Relaxed surfaces of PbTh2O2 (P-3m1)

Miller indices refer to the conventional cell with roughly a = 4.1 Å, c = 7.5 Å. A slab's termination, or an adsorbate's site, needn't be the most stable one. Unless it was free, the lattice is the bulk crystal's, which may come from another functional.

A (01-11) slab (8 O, 4 Pb and 8 Th atoms), relaxed in r2SCAN:
20
Lattice="4.0448 0 0 -2.0224 8.5402 0 0 0 26.9764" pbc="T T F"
O 2.022 4.562 8.142
Pb 2.022 8.305 8.329
Th 0 5.648 8.561
Th 2.022 2.368 8.943
O 0 3.433 9.568
O 0 6.008 10.802
Th 2.022 7.245 11.801
Pb 2.022 1.31 11.868
Th 0 3.977 12.081
O 2.022 5.041 12.624
O 2.022 7.81 14.353
Th 2.022 0.333 14.895
Pb 0 3.001 15.109
Th 2.022 5.605 15.175
O 0 6.842 16.174
O 2.022 0.878 17.409
Th 0 1.943 18.033
Th 0 7.203 18.416
Pb 2.022 4.546 18.648
O 2.022 8.289 18.834

A (01-12) slab (8 O, 4 Pb and 8 Th atoms, net moment 1.7 μB), relaxed in r2SCAN:
20
Lattice="4.0448 0 0 0 10.476 0 0 0 24.8983" pbc="T T F"
Pb 0 10.217 8.213
Th 2.022 2.337 8.251
O 0 3.372 8.383
O 0 6.764 9.143
Th 2.022 7.848 9.281
Th 0 4.8 10.323
O 2.022 6.206 10.976
Pb 2.022 2.335 11.324
O 2.022 8.953 11.435
Th 0 10.331 11.803
Th 2.022 7.173 13.095
O 0 8.55 13.463
Pb 0 4.693 13.574
O 0 0.821 13.922
Th 2.022 2.228 14.576
Th 0 9.655 15.617
O 2.022 0.264 15.756
O 2.022 3.656 16.516
Th 0 4.691 16.648
Pb 2.022 7.287 16.685
